Relaxed structures from a DFT study of W on Ti's site in TiO2 (P42/mnm)

They can include metastable forms, forms that only their symmetry keeps from distorting, and reference structures, such as a clean host or a free molecule. Many lattices were held, and may come from another functional. Learned potentials proposed many of the starting structures, and made any amorphous part.

A supercell with the defect (96 O, 47 Ti and 1 W atoms, charge +1, net moment 1 μB), relaxed in HSE06:
144
Lattice="0 9.1924 8.8595 9.1924 0 -8.8595 0 9.1924 -8.8595" pbc="T T T"
O 7.789 7.788 -14.767
O 8.3 5.494 -13.288
Ti 6.916 6.913 -13.26
O 5.495 8.299 -13.288
O 8.299 10.086 -13.275
Ti 6.907 11.485 -13.287
Ti 9.187 4.604 -11.812
O 7.79 7.788 -11.81
Ti 4.61 9.183 -11.812
Ti 9.189 9.192 -11.788
O 5.997 10.598 -11.81
O 7.786 12.388 -11.81
O 8.296 5.488 -10.336
Ti 6.884 6.888 -10.323
O 5.489 8.296 -10.337
O 3.693 10.087 -10.332
O 8.3 10.086 -10.334
Ti 6.891 11.498 -10.336
O 5.489 12.897 -10.333
O 8.298 14.693 -10.332
O 7.787 3.191 -8.859
Ti 4.598 4.596 -8.858
Ti 9.185 4.574 -8.86
O 5.998 5.997 -8.859
O 3.191 7.787 -8.86
O 7.785 7.785 -8.86
Ti 4.581 9.206 -8.857
O 5.998 10.598 -8.86
O 7.787 12.386 -8.86
Ti 9.186 13.812 -8.856
O 8.284 0.907 -7.353
Ti 6.862 2.317 -7.383
O 5.486 3.705 -7.383
O 3.706 5.486 -7.383
O 8.297 5.489 -7.382
Ti 2.331 6.868 -7.372
Ti 6.886 6.89 -7.391
O 0.908 8.283 -7.354
O 5.489 8.297 -7.382
O 3.693 10.086 -7.387
O 8.299 10.086 -7.386
Ti 6.894 11.497 -7.392
O 5.489 12.897 -7.387
O 8.299 14.693 -7.388
Ti 2.331 11.537 -7.342
Ti 6.86 16.067 -7.334
O 5.995 1.409 -5.901
O 3.191 3.191 -5.904
O 7.783 3.197 -5.901
Ti 4.599 4.594 -5.884
Ti 9.178 4.603 -5.903
O 1.41 5.995 -5.901
O 6.001 6.001 -5.904
O 3.197 7.782 -5.9
O 7.789 7.789 -5.909
Ti 0.009 9.197 -5.876
Ti 4.61 9.192 -5.907
Ti 9.191 9.192 -5.926
O 1.404 10.596 -5.907
O 5.996 10.598 -5.91
O 3.191 12.383 -5.915
O 7.787 12.389 -5.91
Ti 4.6 13.789 -5.906
O 6.003 15.195 -5.915
Ti 6.912 6.916 -4.455
O 5.487 3.706 -4.422
O 3.707 5.486 -4.422
O 8.299 5.494 -4.432
Ti 2.294 6.905 -4.423
O 0.895 8.298 -4.416
O 5.495 8.299 -4.431
O 3.698 10.086 -4.429
O 8.298 10.087 -4.444
Ti 2.278 11.467 -4.402
Ti 6.906 11.486 -4.436
O 0.894 12.891 -4.428
O 5.487 12.899 -4.438
O 3.707 14.679 -4.438
Ti 4.595 4.598 -2.954
O 3.196 7.787 -2.951
O 7.789 7.789 -2.953
Ti 4.583 9.196 -2.953
O 1.404 10.595 -2.951
O 5.995 10.603 -2.959
O 3.192 12.384 -2.956
O 7.782 12.389 -2.959
Ti 0.017 13.786 -2.953
Ti 4.593 13.79 -2.978
O 1.41 15.187 -2.959
O 6.001 15.193 -2.956
O 3.197 16.975 -2.959
O 3.191 3.191 -2.946
O 1.406 5.996 -2.95
O 6.002 6.002 -2.945
Ti 2.335 2.335 -1.522
O 0.894 3.692 -1.473
O 3.704 5.488 -1.473
Ti 2.295 6.885 -1.465
Ti 6.863 6.863 -1.518
O 0.893 8.298 -1.474
O 5.5 8.298 -1.473
O 3.704 10.087 -1.477
O 8.283 10.101 -1.506
Ti 2.3 11.502 -1.467
Ti 6.857 11.515 -1.489
O 0.897 12.896 -1.478
O 5.486 12.898 -1.476
O 3.706 14.679 -1.477
Ti 2.331 16.06 -1.476
O 0.909 17.476 -1.506
W 0.003 0.003 0
O 1.351 1.351 -0.001
O 3.18 3.179 0
Ti 4.605 4.605 0
O 1.406 5.999 0
O 6.012 6.012 -0.001
O 3.195 7.787 -0.001
O 7.84 7.84 -0.001
Ti 0.002 9.192 0.002
Ti 4.599 9.182 -0.002
O 1.407 10.6 0
O 6.001 10.598 0
O 3.195 12.387 0
O 1.406 15.194 -0.001
O 0.895 3.691 1.472
O 3.705 5.488 1.472
Ti 2.298 6.883 1.478
O 0.893 8.299 1.473
O 5.501 8.298 1.472
O 3.703 10.088 1.477
Ti 2.305 11.501 1.465
O 0.896 12.896 1.477
O 1.406 5.997 2.95
O 3.196 7.786 2.95
Ti 4.586 9.204 2.956
O 1.403 10.596 2.951
Ti 0.011 13.784 2.954
Ti 2.292 6.907 4.428
O 0.894 8.298 4.415
O 3.698 10.086 4.428
Ti 2.275 11.467 4.401
O 0.894 12.89 4.428
Ti 0 9.193 5.882
O 1.404 10.596 5.907
